Relaxed point defects in Sr8MgAl3Nb4O24 (Pm-3m)

Each is one defect in a periodic cell, named by the atoms that it adds and removes. Nearby atoms may have rearranged, and its site needn't be the most stable one. Unless it was free, the lattice is the bulk crystal's, which may come from another functional.

One O vacancy (Al6Mg2Nb8O47Sr16), relaxed in r2SCAN:
79
Lattice="7.8378 7.8378 0 7.8378 0 7.8378 -15.6756 -15.6756 -15.6756" pbc="T T T"
Sr -9.744 -9.753 -13.743
Sr -5.863 -5.964 -13.639
O -9.815 -11.757 -11.881
O -11.763 -13.741 -11.787
O -7.863 -9.84 -11.806
O -5.838 -7.838 -11.757
Al -3.924 -7.838 -11.757
Sr -9.871 -13.761 -9.893
Sr -5.863 -9.712 -9.874
O -7.93 -11.757 -9.836
O -7.842 -7.917 -9.826
O -3.908 -7.818 -9.845
O -3.915 -3.919 -9.817
Mg -7.803 -15.624 -7.838
O -7.292 -13.489 -7.838
O -7.292 -10.025 -7.838
O -3.93 -9.836 -7.838
Mg -7.803 -7.89 -7.838
Nb -3.911 -7.81 -7.838
O -5.818 -7.728 -7.838
O -1.967 -7.663 -7.838
O -3.924 -5.794 -7.838
O -2.044 -3.919 -7.838
Nb -0.182 -3.919 -7.838
O -4.145 -11.757 -6.022
O -3.915 -3.919 -5.859
O -3.908 -7.818 -5.83
O -0.004 -7.759 -5.85
Sr -2.033 -5.923 -5.782
O -0.092 -3.919 -5.84
Sr 1.975 -1.874 -5.801
O -0.004 -0.079 -5.85
Nb 3.874 -3.919 -3.95
O -3.925 -9.772 -3.949
O -2.013 -7.838 -3.919
Nb -0.011 -7.838 -3.919
O -0.025 -5.836 -3.87
Al -0.024 -3.919 -3.89
O 1.904 -3.919 -3.931
O -0.025 -2.002 -3.87
O 2 0 -3.919
Al 3.913 0 -3.919
O 3.913 1.934 -3.888
O -1.977 -3.919 -3.795
Sr -2.033 -9.752 -2.056
O 0.031 -3.919 -1.986
O 3.93 -0.019 -2.007
Sr 1.975 1.874 -2.036
Sr -1.907 -5.922 -1.932
Sr 1.933 -5.897 -1.933
Sr -1.907 -1.915 -1.932
Sr 1.933 -1.94 -1.933
Nb 0.041 -3.919 0
O 2.007 -3.919 0
Al 3.869 -3.919 0
O 3.913 -2.044 0
O 5.871 -0.175 0
O 2.02 -0.11 0
Nb 3.927 -0.028 0
O 3.908 1.998 0
O 7.782 1.98 0
Al 4.109 3.919 0
O 5.866 3.919 0
O 7.782 5.858 0
Sr 1.933 -5.897 1.933
Sr 1.933 -1.94 1.933
Sr 5.931 1.915 1.932
O 3.93 -0.019 2.007
O 7.869 3.919 1.986
Sr 5.805 -1.915 2.056
O 5.825 0 3.919
Nb 7.827 0 3.919
O 7.813 2.002 3.87
Al 7.814 3.919 3.89
O 9.742 3.919 3.931
O 11.751 5.904 3.949
Nb 11.711 3.919 3.95
O 7.834 0.079 5.85
O 11.53 3.919 6.022
